Relaxed structures: Y5C

One point defect at a time was put into Y5C: C vacancy; Y vacancy (site 3 of 3); C interstitial. The perfect cell has 24 atoms. Its lattice was held, and the atoms relaxed.

A neutral C vacancy in Y5C (R-3m), 24-atom cell, relaxed in r2SCAN:
{"group": "R-3m", "cell": {"a": 7.2, "c": 45.451}, "sites": [["C", "9d", 0, 0.5, 0.5], ["Y", "3a", 0, 0, 0], ["Y", "6c", 0, 0, 0.1973], ["Y", "6c", 0, 0, 0.3999], ["Y", "9e", 0, 0.5, 0], ["Y", "18h", 0.0002, 0.5001, 0.398], ["Y", "18h", 0.0131, 0.5066, 0.8025]]}

A neutral C vacancy in Y5C (R-3m), 24-atom cell, relaxed in PBEsol:
{"group": "R-3m", "cell": {"a": 7.06, "c": 44.707}, "sites": [["C", "9d", 0, 0.5, 0.5], ["Y", "3a", 0, 0, 0], ["Y", "6c", 0, 0, 0.1976], ["Y", "6c", 0, 0, 0.3987], ["Y", "9e", 0, 0.5, 0], ["Y", "18h", 0.0002, 0.5001, 0.3976], ["Y", "18h", 0.0125, 0.5062, 0.8022]]}

A neutral Y vacancy (site 3 of 3) in Y5C (R-3m), 24-atom cell, relaxed in r2SCAN:
{"group": "R3m", "cell": {"a": 7.2, "c": 45.451}, "sites": [["C", "3a", 0, 0, 0.4986], ["C", "9b", 0.1673, 0.3346, 0.8336], ["Y", "3a", 0, 0, 0.0007], ["Y", "3a", 0, 0, 0.1969], ["Y", "3a", 0, 0, 0.6026], ["Y", "3a", 0, 0, 0.804], ["Y", "9b", 0.0011, 0.5006, 0.1964], ["Y", "9b", 0.0033, 0.5016, 0.8039], ["Y", "9b", 0.168, 0.3359, 0.9361], ["Y", "9b", 0.1686, 0.3373, 0.7308], ["Y", "9b", 0.1687, 0.3374, 0.3328]]}

A neutral Y vacancy (site 3 of 3) in Y5C (R-3m), 24-atom cell, relaxed in PBEsol:
{"group": "R3m", "cell": {"a": 7.06, "c": 44.707}, "sites": [["C", "3a", 0, 0, 0.4986], ["C", "9b", 0.1673, 0.3347, 0.8334], ["Y", "3a", 0, 0, 0.0003], ["Y", "3a", 0, 0, 0.197], ["Y", "3a", 0, 0, 0.6035], ["Y", "3a", 0, 0, 0.8034], ["Y", "9b", 0.0013, 0.5007, 0.1966], ["Y", "9b", 0.0031, 0.5015, 0.8032], ["Y", "9b", 0.1681, 0.3361, 0.937], ["Y", "9b", 0.1682, 0.3364, 0.3332], ["Y", "9b", 0.1683, 0.3367, 0.7302]]}

A neutral C interstitial in Y5C (R-3m), 24-atom cell, relaxed in r2SCAN:
{"group": "R3m", "cell": {"a": 7.2, "c": 45.451}, "sites": [["C", "3a", 0, 0, 0.4996], ["C", "3a", 0, 0, 0.9026], ["C", "9b", 0.167, 0.3341, 0.8335], ["Y", "3a", 0, 0, 0.0019], ["Y", "3a", 0, 0, 0.1955], ["Y", "3a", 0, 0, 0.3965], ["Y", "3a", 0, 0, 0.6039], ["Y", "3a", 0, 0, 0.8045], ["Y", "9b", 0.0113, 0.5057, 0.5983], ["Y", "9b", 0.1668, 0.3336, 0.3328], ["Y", "9b", 0.1673, 0.3346, 0.7311], ["Y", "9b", 0.1683, 0.3367, 0.138], ["Y", "9b", 0.1707, 0.3415, 0.5315]]}

A neutral C interstitial in Y5C (R-3m), 24-atom cell, relaxed in PBEsol:
{"group": "R3m", "cell": {"a": 7.06, "c": 44.707}, "sites": [["C", "3a", 0, 0, 0.4998], ["C", "3a", 0, 0, 0.9028], ["C", "9b", 0.1672, 0.3344, 0.8335], ["Y", "3a", 0, 0, 0.0016], ["Y", "3a", 0, 0, 0.1962], ["Y", "3a", 0, 0, 0.3957], ["Y", "3a", 0, 0, 0.6042], ["Y", "3a", 0, 0, 0.8043], ["Y", "9b", 0.011, 0.5055, 0.5991], ["Y", "9b", 0.1669, 0.3338, 0.3329], ["Y", "9b", 0.1674, 0.3348, 0.7301], ["Y", "9b", 0.1679, 0.3359, 0.1375], ["Y", "9b", 0.1703, 0.3407, 0.5319]]}
